Relaxed structures from a DFT study of H2Se adsorbed on Ir(111), with a quarter layer of O in fcc hollows (2×2)

They can include metastable forms and reference structures, such as a clean host or a free molecule. Learned potentials proposed many of the starting structures, and made any amorphous part.

A slab (H2Ir64O4Se), relaxed in r2SCAN+rVV10 with the first 32 atoms held:
71
Lattice="10.8437 0 0 -5.4218 9.3909 0 0 0 25" pbc="T T F"
Ir 0 1.565 5
Ir 2.711 1.565 5
Ir 5.422 1.565 5
Ir 8.133 1.565 5
Ir -1.355 3.913 5
Ir 1.355 3.913 5
Ir 4.066 3.913 5
Ir 6.777 3.913 5
Ir -2.711 6.261 5
Ir 0 6.261 5
Ir 2.711 6.261 5
Ir 5.422 6.261 5
Ir -4.066 8.608 5
Ir -1.355 8.608 5
Ir 1.355 8.608 5
Ir 4.066 8.608 5
Ir 1.355 0.783 7.213
Ir 4.066 0.783 7.213
Ir 6.777 0.783 7.213
Ir 9.488 0.783 7.213
Ir 0 3.13 7.213
Ir 2.711 3.13 7.213
Ir 5.422 3.13 7.213
Ir 8.133 3.13 7.213
Ir -1.355 5.478 7.213
Ir 1.355 5.478 7.213
Ir 4.066 5.478 7.213
Ir 6.777 5.478 7.213
Ir -2.711 7.826 7.213
Ir 0 7.826 7.213
Ir 2.711 7.826 7.213
Ir 5.422 7.826 7.213
Ir -1.349 2.348 9.383
Ir 1.36 2.341 9.399
Ir 4.069 2.349 9.382
Ir 6.781 2.346 9.403
Ir -2.703 4.693 9.378
Ir 0.001 4.692 9.382
Ir 2.718 4.691 9.38
Ir 5.422 4.693 9.381
Ir -1.356 7.044 9.399
Ir 1.359 7.044 9.382
Ir 4.074 7.043 9.399
Ir -4.063 7.05 9.399
Ir -5.412 9.385 9.395
Ir -2.715 9.385 9.399
Ir 0.006 9.386 9.378
Ir 2.714 9.385 9.383
Ir 0.052 1.618 11.627
Ir 2.663 1.611 11.624
Ir 5.478 1.596 11.633
Ir 8.073 1.599 11.635
Ir 6.779 3.849 11.633
Ir -1.355 3.913 11.558
Ir 1.358 3.856 11.63
Ir 4.07 3.911 11.56
Ir -2.648 6.277 11.617
Ir -0.052 6.291 11.634
Ir 2.761 6.287 11.63
Ir 5.358 6.28 11.624
Ir -1.338 8.546 11.617
Ir 4.047 8.537 11.627
Ir 1.356 8.608 11.558
Ir -4.062 8.606 11.653
O 9.486 0.784 12.835
O 1.356 5.478 12.847
O 4.065 0.782 12.852
O 6.777 5.48 12.851
Se -4.16 8.663 14.11
H -3.832 7.253 14.427
H -2.775 9.083 14.427

A slab (H2Ir64O4Se), relaxed in r2SCAN+rVV10 with the first 32 atoms held:
71
Lattice="10.8437 0 0 -5.4218 9.3909 0 0 0 25" pbc="T T F"
Ir 0 1.565 5
Ir 2.711 1.565 5
Ir 5.422 1.565 5
Ir 8.133 1.565 5
Ir -1.355 3.913 5
Ir 1.355 3.913 5
Ir 4.066 3.913 5
Ir 6.777 3.913 5
Ir -2.711 6.261 5
Ir 0 6.261 5
Ir 2.711 6.261 5
Ir 5.422 6.261 5
Ir -4.066 8.608 5
Ir -1.355 8.608 5
Ir 1.355 8.608 5
Ir 4.066 8.608 5
Ir 1.355 0.783 7.213
Ir 4.066 0.783 7.213
Ir 6.777 0.783 7.213
Ir 9.488 0.783 7.213
Ir 0 3.13 7.213
Ir 2.711 3.13 7.213
Ir 5.422 3.13 7.213
Ir 8.133 3.13 7.213
Ir -1.355 5.478 7.213
Ir 1.355 5.478 7.213
Ir 4.066 5.478 7.213
Ir 6.777 5.478 7.213
Ir -2.711 7.826 7.213
Ir 0 7.826 7.213
Ir 2.711 7.826 7.213
Ir 5.422 7.826 7.213
Ir -1.353 2.349 9.382
Ir 1.359 2.346 9.403
Ir 4.073 2.348 9.383
Ir 6.782 2.341 9.4
Ir -2.703 4.691 9.38
Ir 0 4.693 9.381
Ir 2.718 4.693 9.378
Ir 5.423 4.692 9.382
Ir -4.063 7.044 9.382
Ir -1.347 7.043 9.399
Ir 1.359 7.05 9.399
Ir 4.066 7.044 9.399
Ir -5.416 9.386 9.378
Ir -2.708 9.385 9.383
Ir 0.01 9.385 9.395
Ir 2.706 9.385 9.399
Ir 0.056 1.596 11.633
Ir 2.652 1.599 11.635
Ir 5.473 1.618 11.626
Ir 8.085 1.611 11.624
Ir 1.358 3.849 11.633
Ir -1.352 3.911 11.56
Ir 4.067 3.913 11.558
Ir 6.78 3.857 11.63
Ir -2.661 6.287 11.63
Ir -0.064 6.28 11.624
Ir 2.774 6.277 11.617
Ir 5.37 6.291 11.634
Ir -1.375 8.537 11.627
Ir 4.084 8.546 11.617
Ir -4.066 8.608 11.557
Ir 1.36 8.606 11.654
O 4.064 0.784 12.836
O 6.778 5.478 12.847
O 9.487 0.782 12.852
O 1.356 5.48 12.852
Se 1.263 8.662 14.111
H 1.584 7.25 14.426
H 2.65 9.075 14.427

A slab (H2Ir64O4Se), relaxed in rev-vdW-DF2 with the first 32 atoms held:
71
Lattice="10.9141 0 0 -5.4571 9.4519 0 0 0 25.1625" pbc="T T F"
Ir 0 1.575 5.032
Ir 2.729 1.575 5.032
Ir 5.457 1.575 5.032
Ir 8.186 1.575 5.032
Ir -1.364 3.938 5.032
Ir 1.364 3.938 5.032
Ir 4.092 3.938 5.032
Ir 6.821 3.938 5.032
Ir -2.729 6.302 5.032
Ir 0 6.302 5.032
Ir 2.729 6.302 5.032
Ir 5.457 6.302 5.032
Ir -4.092 8.664 5.032
Ir -1.364 8.664 5.032
Ir 1.364 8.664 5.032
Ir 4.092 8.664 5.032
Ir 1.364 0.788 7.26
Ir 4.092 0.788 7.26
Ir 6.821 0.788 7.26
Ir 9.55 0.788 7.26
Ir 0 3.15 7.26
Ir 2.729 3.15 7.26
Ir 5.457 3.15 7.26
Ir 8.186 3.15 7.26
Ir -1.364 5.514 7.26
Ir 1.364 5.514 7.26
Ir 4.092 5.514 7.26
Ir 6.821 5.514 7.26
Ir -2.729 7.877 7.26
Ir 0 7.877 7.26
Ir 2.729 7.877 7.26
Ir 5.457 7.877 7.26
Ir -1.359 2.363 9.445
Ir 4.095 2.364 9.443
Ir -2.722 4.725 9.44
Ir 0.001 4.724 9.444
Ir 2.734 4.722 9.441
Ir 5.457 4.724 9.442
Ir 1.367 7.089 9.444
Ir 0.004 9.447 9.44
Ir 2.731 9.447 9.444
Ir 1.367 2.357 9.467
Ir 6.826 2.361 9.471
Ir -4.09 7.097 9.461
Ir -1.365 7.089 9.467
Ir 4.099 7.089 9.465
Ir -5.447 9.446 9.454
Ir -2.733 9.446 9.462
Ir -1.364 3.937 11.633
Ir 4.096 3.937 11.635
Ir 1.366 8.664 11.633
Ir 0.044 1.622 11.698
Ir 2.685 1.622 11.697
Ir 5.51 1.604 11.706
Ir 8.135 1.604 11.707
Ir 1.365 3.886 11.704
Ir 6.822 3.88 11.706
Ir -2.671 6.314 11.695
Ir -0.047 6.328 11.707
Ir 2.775 6.327 11.703
Ir 5.398 6.317 11.69
Ir -1.344 8.606 11.697
Ir 4.074 8.602 11.692
Ir -4.093 8.662 11.723
O 4.096 0.791 12.937
O 9.553 0.784 12.943
O 1.366 5.513 12.94
O 6.819 5.517 12.946
Se -3.993 8.723 14.203
H 6.591 7.296 14.517
H 5.517 9.133 14.519

A slab (H2Ir64O4Se), relaxed in vdW-DF2 with the first 32 atoms held:
71
Lattice="11.2731 0 0 -5.6365 9.7628 0 0 0 25.99" pbc="T T F"
Ir 0 1.627 5.198
Ir 2.818 1.627 5.198
Ir 5.637 1.627 5.198
Ir 8.455 1.627 5.198
Ir -1.409 4.068 5.198
Ir 1.409 4.068 5.198
Ir 4.227 4.068 5.198
Ir 7.045 4.068 5.198
Ir -2.818 6.509 5.198
Ir 0 6.509 5.198
Ir 2.818 6.509 5.198
Ir 5.637 6.509 5.198
Ir -4.227 8.949 5.198
Ir -1.409 8.949 5.198
Ir 1.409 8.949 5.198
Ir 4.227 8.949 5.198
Ir 1.409 0.814 7.499
Ir 4.227 0.814 7.499
Ir 7.045 0.814 7.499
Ir 9.864 0.814 7.499
Ir 0 3.254 7.499
Ir 2.818 3.254 7.499
Ir 5.637 3.254 7.499
Ir 8.455 3.254 7.499
Ir -1.409 5.695 7.499
Ir 1.409 5.695 7.499
Ir 4.227 5.695 7.499
Ir 7.045 5.695 7.499
Ir -2.818 8.136 7.499
Ir 0 8.136 7.499
Ir 2.818 8.136 7.499
Ir 5.637 8.136 7.499
Ir -1.405 2.44 9.745
Ir 4.228 2.441 9.743
Ir -2.811 4.88 9.739
Ir 0.001 4.88 9.742
Ir 2.826 4.877 9.738
Ir 5.636 4.88 9.742
Ir 1.411 7.323 9.742
Ir 0.005 9.757 9.739
Ir 2.821 9.76 9.745
Ir 1.409 2.436 9.767
Ir 7.047 2.441 9.773
Ir -4.226 7.33 9.767
Ir -1.413 7.325 9.766
Ir 4.231 7.324 9.764
Ir -5.624 9.756 9.759
Ir -2.824 9.758 9.769
Ir -1.408 4.066 12.003
Ir 4.233 4.065 12.004
Ir 1.412 8.949 12.002
Ir 0.087 1.704 12.101
Ir 2.725 1.708 12.098
Ir 5.734 1.683 12.114
Ir 8.357 1.686 12.115
Ir 1.409 3.981 12.108
Ir 7.048 3.962 12.116
Ir -2.713 6.544 12.098
Ir 5.525 6.549 12.092
Ir -0.084 6.555 12.111
Ir 2.896 6.551 12.109
Ir -1.385 8.836 12.099
Ir 4.206 8.835 12.095
Ir -4.226 8.946 12.114
O 4.226 0.816 13.241
O 9.867 0.809 13.251
O 1.409 5.697 13.278
O 7.041 5.702 13.255
Se -4.123 9.014 14.719
H 6.815 7.592 15.041
H 5.75 9.437 15.033

A slab (H2Ir64O4Se), relaxed in RPBE with the first 32 atoms held:
71
Lattice="10.9911 0 0 -5.4956 9.5186 0 0 0 25.34" pbc="T T F"
Ir 0 1.586 5.068
Ir 2.748 1.586 5.068
Ir 5.496 1.586 5.068
Ir 8.244 1.586 5.068
Ir -1.373 3.966 5.068
Ir 1.373 3.966 5.068
Ir 4.121 3.966 5.068
Ir 6.869 3.966 5.068
Ir -2.748 6.346 5.068
Ir 0 6.346 5.068
Ir 2.748 6.346 5.068
Ir 5.496 6.346 5.068
Ir -4.121 8.725 5.068
Ir -1.373 8.725 5.068
Ir 1.373 8.725 5.068
Ir 4.121 8.725 5.068
Ir 1.373 0.794 7.311
Ir 4.121 0.794 7.311
Ir 6.869 0.794 7.311
Ir 9.617 0.794 7.311
Ir 0 3.173 7.311
Ir 2.748 3.173 7.311
Ir 5.496 3.173 7.311
Ir 8.244 3.173 7.311
Ir -1.373 5.553 7.311
Ir 1.373 5.553 7.311
Ir 4.121 5.553 7.311
Ir 6.869 5.553 7.311
Ir -2.748 7.932 7.311
Ir 0 7.932 7.311
Ir 2.748 7.932 7.311
Ir 5.496 7.932 7.311
Ir -1.368 2.38 9.507
Ir 1.378 2.373 9.532
Ir 4.123 2.381 9.505
Ir 6.874 2.378 9.532
Ir -2.741 4.759 9.502
Ir 0.001 4.756 9.506
Ir 2.754 4.755 9.503
Ir 5.495 4.757 9.504
Ir -4.119 7.149 9.527
Ir -1.375 7.139 9.533
Ir 1.377 7.139 9.505
Ir 4.129 7.139 9.531
Ir -5.484 9.512 9.52
Ir -2.754 9.512 9.528
Ir 0.004 9.513 9.502
Ir 2.751 9.513 9.506
Ir -1.373 3.965 11.707
Ir 4.124 3.965 11.709
Ir 1.376 8.725 11.707
Ir 0.045 1.635 11.778
Ir 2.704 1.634 11.778
Ir 5.551 1.617 11.785
Ir 8.188 1.618 11.787
Ir 1.374 3.915 11.784
Ir 6.87 3.904 11.785
Ir -2.689 6.359 11.776
Ir -0.047 6.372 11.788
Ir 2.794 6.371 11.784
Ir 5.435 6.361 11.771
Ir -4.122 8.723 11.827
Ir -1.353 8.666 11.777
Ir 4.103 8.662 11.774
O 4.132 0.801 13.026
O 9.612 0.795 13.03
O 6.867 5.546 13.034
O 1.375 5.552 13.035
Se -3.998 8.792 14.339
H 6.655 7.383 14.693
H 5.611 9.224 14.7
